Relaxed structures: P63/mmc Re(0001) on I41/amd CaCrO4(100)

14 cells of Re(0001) on 2 of CaCrO4(100), with [5-4-10] along [010]; the film is strained by −0.8% and −0.8% in the plane and +0.5% along its normal. The learned potential PET-MAD placed the film on the substrate, for up to three pairs of terminations. DFT then relaxed up to 6 Å on each side of the interface, with the rest of the substrate held and the rest of the film rigid, and the same atoms of each slab alone.

The interface (Ca20Cr20O80Re84), relaxed in r2SCAN+rVV10:
204
Lattice="0 7.2173 0 -12.5123 0 0 0 0 43.2" pbc="T T F"
O -9.941 3.602 6.97
O -3.684 3.602 6.97
O -10.39 7.202 6.969
O -4.134 7.202 6.969
O -8.338 1.289 8.144
O -2.082 1.289 8.144
O -11.992 2.297 8.147
O -5.735 2.297 8.147
Cr -10.974 3.598 8.2
Cr -4.718 3.598 8.2
O -11.995 4.896 8.157
O -5.739 4.896 8.157
O -8.335 5.907 8.16
O -2.079 5.907 8.16
Cr -9.357 7.206 8.199
Cr -3.1 7.206 8.199
Ca -7.874 3.598 8.32
Ca -1.618 3.598 8.32
Ca -12.459 7.207 8.319
Ca -6.203 7.207 8.319
O -10.006 3.594 9.54
O -3.75 3.594 9.54
O -10.325 7.212 9.539
O -4.069 7.212 9.539
O -6.808 0.003 10.548
O -0.552 0.003 10.548
O -7.263 3.6 10.548
O -1.007 3.6 10.548
Ca -9.397 3.607 11.827
Cr -6.262 3.605 11.848
Ca -3.14 3.607 11.827
Cr -0.006 3.605 11.848
O -11.525 4.906 11.848
O -5.269 4.906 11.848
O -8.805 5.914 11.847
O -2.548 5.914 11.847
Ca -10.934 7.215 11.825
Cr -7.812 7.216 11.847
Ca -4.678 7.215 11.825
Cr -1.556 7.216 11.847
O -8.81 1.297 11.851
O -2.554 1.297 11.851
O -11.522 2.306 11.858
O -5.266 2.306 11.858
O -6.811 0 13.141
O -0.554 0 13.141
O -7.266 3.609 13.141
O -1.01 3.609 13.141
O -10.394 0 14.131
O -4.138 0 14.131
O -9.939 3.609 14.131
O -3.683 3.609 14.131
Cr -9.384 0 15.44
Ca -6.256 0 15.44
Cr -3.128 0 15.44
Ca 0 0 15.44
O -8.375 1.309 15.44
O -2.119 1.309 15.44
O -11.958 2.299 15.44
O -5.702 2.299 15.44
Cr -10.948 3.609 15.44
Ca -7.82 3.609 15.44
Cr -4.692 3.609 15.44
Ca -1.564 3.609 15.44
O -11.958 4.918 15.44
O -5.702 4.918 15.44
O -8.375 5.908 15.44
O -2.119 5.908 15.44
O -10.394 0 16.75
O -4.138 0 16.75
O -9.939 3.609 16.75
O -3.683 3.609 16.75
O -6.811 0 17.74
O -0.554 0 17.74
O -7.266 3.609 17.74
O -1.01 3.609 17.74
O -2.594 1.427 18.752
O -5.267 5.066 18.776
Ca -10.928 0.033 18.953
Cr -7.802 0.101 19.045
Ca -4.664 0.1 18.999
Cr -1.605 0.152 18.971
O -8.8 1.406 18.996
Ca -3.186 3.698 18.983
Cr -6.263 3.799 19.001
Ca -9.42 3.702 19.052
Cr -0.038 3.656 19.067
O -11.552 4.971 19.058
O -5.269 2.454 19.231
O -8.831 6.018 19.179
O -2.581 6.019 19.217
O -11.503 2.357 19.316
O -0.635 0.252 20.329
O -6.783 0.129 20.392
O -1.099 3.675 20.369
O -7.244 3.903 20.375
O -3.654 0.898 21.15
O -4.206 4.518 21.168
Ca -5.829 2.133 21.525
Ca -1.829 5.548 21.518
O -10.097 5.2 21.662
O -9.82 1.405 21.835
Ca -12.194 1.675 21.856
Ca -7.806 5.605 22.028
O -12.399 6.349 22.554
Cr -3.07 1.204 22.691
Cr -4.635 4.868 22.769
Cr -11.28 5.144 22.808
Cr -8.751 1.902 23.001
O -12.03 3.657 22.996
O -7.192 1.186 23.055
O -1.706 2.176 23.052
O -8.616 3.597 23.083
O -6.146 4.047 23.076
O -5.163 6.469 23.06
O -2.377 6.949 23.244
O -4.379 2.175 23.256
O -2.997 4.54 23.304
O -9.169 6.521 23.939
O -11.34 1.313 24.008
Re -9.653 0.915 25.123
Re -11.514 3.019 25.118
Re -8.745 3.505 25.127
Re -6.119 3.969 25.144
Re -5.23 6.555 25.143
Re -6.984 1.389 25.173
Re -4.346 1.912 25.227
Re -1.655 2.408 25.177
Re -3.352 4.487 25.226
Re -10.533 5.499 25.156
Re -2.507 7.024 25.226
Re -12.428 0.288 25.28
Re -0.709 4.985 25.346
Re -7.817 6.047 25.341
Re -4.004 0.356 27.348
Re -11.169 1.395 27.327
Re -8.473 1.906 27.275
Re -5.789 2.44 27.34
Re -0.426 3.422 27.342
Re -10.261 3.956 27.288
Re -4.909 5.003 27.308
Re -1.342 0.884 27.36
Re -3.104 2.924 27.359
Re -7.593 4.449 27.368
Re -2.232 5.499 27.389
Re -12.017 6.024 27.375
Re -9.364 6.554 27.368
Re -6.665 7.1 27.398
Re -12.367 0.336 29.643
Re -9.685 0.861 29.635
Re -11.46 2.917 29.648
Re -8.794 3.429 29.645
Re -7.009 1.384 29.658
Re -4.323 1.881 29.661
Re -1.639 2.407 29.667
Re -6.107 3.955 29.666
Re -3.428 4.463 29.653
Re -0.744 4.98 29.67
Re -10.567 5.491 29.66
Re -7.892 6.007 29.652
Re -5.212 6.528 29.663
Re -2.532 7.045 29.675
Re -4.01 0.34 31.834
Re -1.329 0.855 31.834
Re -11.16 1.371 31.834
Re -8.479 1.886 31.834
Re -5.797 2.402 31.834
Re -3.116 2.917 31.834
Re -0.435 3.433 31.834
Re -10.266 3.948 31.834
Re -7.585 4.464 31.834
Re -4.904 4.979 31.834
Re -2.223 5.495 31.834
Re -12.054 6.01 31.834
Re -9.372 6.526 31.834
Re -6.691 7.041 31.834
Re -12.353 0.341 34.1
Re -9.671 0.856 34.1
Re -6.99 1.372 34.1
Re -4.309 1.888 34.1
Re -1.628 2.403 34.1
Re -11.459 2.919 34.1
Re -8.778 3.434 34.1
Re -6.096 3.95 34.1
Re -3.415 4.465 34.1
Re -0.734 4.981 34.1
Re -10.565 5.496 34.1
Re -7.884 6.012 34.1
Re -5.203 6.527 34.1
Re -2.522 7.043 34.1
Re -4.01 0.339 36.238
Re -1.329 0.855 36.238
Re -11.16 1.37 36.238
Re -8.479 1.886 36.238
Re -5.798 2.401 36.238
Re -3.117 2.917 36.238
Re -0.435 3.432 36.238
Re -10.267 3.948 36.238
Re -7.585 4.463 36.238
Re -4.904 4.979 36.238
Re -2.223 5.494 36.238
Re -12.054 6.01 36.238
Re -9.373 6.525 36.238
Re -6.691 7.041 36.238

The strained slab of P63/mmc Re(0001) alone (Re84), relaxed in r2SCAN+rVV10:
84
Lattice="0 7.2173 0 -12.5123 0 0 0 0 25.6" pbc="T T F"
Re -12.501 0.196 7.312
Re -9.82 0.711 7.312
Re -7.139 1.227 7.312
Re -4.458 1.742 7.312
Re -1.776 2.258 7.312
Re -11.608 2.773 7.312
Re -8.926 3.289 7.312
Re -6.245 3.804 7.312
Re -3.564 4.32 7.312
Re -0.883 4.835 7.312
Re -10.714 5.351 7.312
Re -8.033 5.867 7.312
Re -5.351 6.382 7.312
Re -2.67 6.898 7.312
Re -4.157 0.198 9.418
Re -1.476 0.713 9.418
Re -11.307 1.229 9.418
Re -8.625 1.744 9.418
Re -5.944 2.26 9.418
Re -3.263 2.775 9.418
Re -0.582 3.291 9.418
Re -10.413 3.807 9.418
Re -7.732 4.322 9.418
Re -5.051 4.837 9.418
Re -2.369 5.353 9.418
Re -12.2 5.868 9.418
Re -9.519 6.384 9.418
Re -6.838 6.9 9.418
Re -0.004 0.194 11.737
Re -9.835 0.709 11.737
Re -7.153 1.225 11.737
Re -4.472 1.74 11.737
Re -1.791 2.256 11.737
Re -11.622 2.771 11.737
Re -8.941 3.287 11.737
Re -6.26 3.802 11.737
Re -3.578 4.318 11.737
Re -0.897 4.833 11.737
Re -10.728 5.349 11.737
Re -8.047 5.864 11.737
Re -5.366 6.38 11.737
Re -2.685 6.895 11.737
Re -4.171 0.191 13.915
Re -1.49 0.707 13.915
Re -11.321 1.222 13.915
Re -8.64 1.738 13.915
Re -5.958 2.254 13.915
Re -3.277 2.769 13.915
Re -0.596 3.285 13.915
Re -10.427 3.8 13.915
Re -7.746 4.316 13.915
Re -5.065 4.831 13.915
Re -2.384 5.347 13.915
Re -12.215 5.862 13.915
Re -9.533 6.378 13.915
Re -6.852 6.893 13.915
Re -0.001 0.193 16.181
Re -9.832 0.708 16.181
Re -7.151 1.224 16.181
Re -4.47 1.739 16.181
Re -1.789 2.255 16.181
Re -11.62 2.77 16.181
Re -8.939 3.286 16.181
Re -6.257 3.801 16.181
Re -3.576 4.317 16.181
Re -0.895 4.833 16.181
Re -10.726 5.348 16.181
Re -8.045 5.864 16.181
Re -5.364 6.379 16.181
Re -2.683 6.895 16.181
Re -4.171 0.191 18.319
Re -1.49 0.707 18.319
Re -11.321 1.222 18.319
Re -8.64 1.738 18.319
Re -5.959 2.253 18.319
Re -3.278 2.769 18.319
Re -0.596 3.284 18.319
Re -10.428 3.8 18.319
Re -7.746 4.315 18.319
Re -5.065 4.831 18.319
Re -2.384 5.346 18.319
Re -12.215 5.862 18.319
Re -9.534 6.377 18.319
Re -6.853 6.893 18.319
